Relaxed structures: HfV6P4

One point defect at a time was put into HfV6P4: P vacancy (9-fold site); P vacancy (6-fold site); Hf-on-V antisite (4-fold site). The perfect cell has 33 atoms. Its lattice was held, and the atoms relaxed.

A neutral P vacancy (9-fold site) in HfV6P4 (P-6m2), 33-atom cell, relaxed in r2SCAN:
{"group": "R32", "cell": {"a": 12.532, "c": 9.778}, "sites": [["Hf", "9d", 0, 0.6647, 0], ["P", "6c", 0, 0, 0.334], ["P", "9e", 0, 0.49, 0.5], ["P", "18f", 0.0009, 0.4881, 0.8328], ["V", "9d", 0, 0.1979, 0], ["V", "9e", 0, 0.868, 0.5], ["V", "18f", 0.0001, 0.8782, 0.8477], ["V", "18f", 0.0005, 0.196, 0.3322]]}

A neutral P vacancy (9-fold site) in HfV6P4 (P-6m2), 33-atom cell, relaxed in PBEsol:
{"group": "R32", "cell": {"a": 12.476, "c": 9.673}, "sites": [["Hf", "9d", 0, 0.6647, 0], ["P", "6c", 0, 0, 0.3325], ["P", "9e", 0, 0.4892, 0.5], ["P", "18f", 0.0002, 0.4872, 0.8324], ["V", "9d", 0, 0.1986, 0], ["V", "9e", 0, 0.8685, 0.5], ["V", "18f", 0.0002, 0.8773, 0.1519], ["V", "18f", 0.0011, 0.1964, 0.3315]]}

A neutral P vacancy (6-fold site) in HfV6P4 (P-6m2), 33-atom cell, relaxed in r2SCAN:
32
Lattice="7.2353 0 3.2594 -3.6177 6.266 3.2594 -3.6177 -6.266 3.2594" pbc="T T T"
V -1.479 -3.347 3.234
V 1.464 -3.259 3.219
P -3.601 -2.097 3.243
Hf -0.064 0.037 3.259
V -3.579 0.409 3.262
V 3.554 0.362 3.299
V -2.143 2.895 3.257
V 2.159 2.955 3.284
P 0.016 4.167 3.275
Hf -3.537 6.236 3.282
P 5.3 1.123 4.817
P -1.648 -5.155 4.905
V 3.473 -3.8 4.897
V -3.608 -3.737 4.875
P 0.022 -2.261 4.874
V -5.02 -1.279 4.889
V -2.186 -1.273 4.903
V 2.209 -1.269 4.851
V 5.043 -1.259 4.879
P -5.328 1.113 4.867
P 1.933 1.123 4.9
V -0.006 2.528 4.899
P -3.624 4.031 4.878
P 3.608 4.057 4.911
V -1.414 4.988 4.927
V 1.41 5.158 4.881
P -1.941 1.114 4.961
Hf 0.067 -0.055 6.496
V -3.662 0.357 6.485
V 2.154 2.934 6.519
P 0.05 4.149 6.519
V 1.478 -3.274 6.553

A neutral P vacancy (6-fold site) in HfV6P4 (P-6m2), 33-atom cell, relaxed in PBEsol:
32
Lattice="7.2033 0 3.2244 -3.6016 6.2382 3.2244 -3.6016 -6.2382 3.2244" pbc="T T T"
V -1.466 -3.339 3.199
V 1.451 -3.261 3.186
Hf -0.056 0.033 3.224
V -3.564 0.411 3.225
V -2.138 2.881 3.224
V 2.158 2.939 3.25
P 0.018 4.155 3.242
V 3.55 0.375 3.263
Hf -3.517 6.21 3.25
V 3.457 -3.791 4.838
V -3.594 -3.722 4.829
P 0.017 -2.256 4.817
V -5.003 -1.27 4.837
V -2.175 -1.265 4.845
V 2.19 -1.261 4.805
V 5.024 -1.253 4.828
P -5.296 1.113 4.813
P 1.936 1.124 4.847
P 5.272 1.122 4.771
V -0.004 2.514 4.846
P -3.607 3.999 4.827
V 1.41 5.14 4.835
P -1.64 -5.125 4.856
P -1.937 1.111 4.902
P 3.592 4.03 4.86
V -1.414 4.972 4.868
P 3.614 -2.093 6.432
Hf 0.067 -0.06 6.423
V -3.645 0.371 6.42
V 2.145 2.92 6.449
P 0.04 4.136 6.449
V 1.458 -3.267 6.477

A neutral Hf-on-V antisite (4-fold site) in HfV6P4 (P-6m2), 33-atom cell, relaxed in r2SCAN:
33
Lattice="7.2353 0 3.2594 -3.6177 6.266 3.2594 -3.6177 -6.266 3.2594" pbc="T T T"
P -3.539 -2.14 3.202
V 2.146 2.865 3.245
V -1.408 -3.291 3.273
V 1.452 -3.318 3.26
P 3.588 -2.071 3.259
Hf 0.037 -0.021 3.259
Hf 7.11 0.035 3.279
V 3.6 0.401 3.259
V -2.133 2.914 3.305
P 0.083 4.135 3.317
V 3.603 -3.742 4.847
P -1.686 -5.165 4.862
P 1.659 -5.135 4.889
V -3.605 -3.736 4.895
P 0.013 -2.223 4.916
Hf -5.068 -1.252 4.889
V -2.185 -1.276 4.883
V 2.2 -1.268 4.927
V 5.06 -1.26 4.855
P -1.949 1.118 4.879
P 1.936 1.102 4.895
P 5.293 1.128 4.899
P -5.258 1.232 4.904
V 0.004 2.514 4.923
P 3.54 3.937 4.874
P -3.604 4.038 4.883
V -1.42 4.994 4.851
V 1.424 5.017 4.931
V 1.478 -3.375 6.483
Hf -0.093 0.092 6.499
V 3.645 0.39 6.473
V 2.12 2.954 6.519
V -3.573 0.408 6.555

A neutral Hf-on-V antisite (4-fold site) in HfV6P4 (P-6m2), 33-atom cell, relaxed in PBEsol:
33
Lattice="7.2033 0 3.2244 -3.6016 6.2382 3.2244 -3.6016 -6.2382 3.2244" pbc="T T T"
V -1.393 -3.27 3.243
V 1.441 -3.304 3.226
P -3.524 -2.125 3.175
P 3.576 -2.065 3.224
Hf 0.037 -0.021 3.224
Hf 7.08 0.036 3.247
V 3.581 0.404 3.222
V 2.136 2.842 3.205
V -2.135 2.901 3.257
P 0.078 4.115 3.274
P -1.666 -5.141 4.801
P 1.643 -5.108 4.837
V -3.59 -3.728 4.837
V 3.589 -3.73 4.802
V -2.168 -1.265 4.836
V 5.04 -1.252 4.805
Hf -5.061 -1.237 4.837
P -1.949 1.124 4.824
P 1.935 1.102 4.847
P 5.255 1.126 4.849
P 3.519 3.891 4.814
P -3.589 4.012 4.826
V -1.415 4.972 4.801
P 0.017 -2.225 4.872
V 2.19 -1.26 4.872
P -5.212 1.245 4.859
V 0.003 2.5 4.868
V 1.423 4.995 4.871
V 1.471 -3.366 6.422
Hf -0.093 0.089 6.427
V 3.624 0.398 6.416
V 2.117 2.937 6.449
V -3.553 0.409 6.476
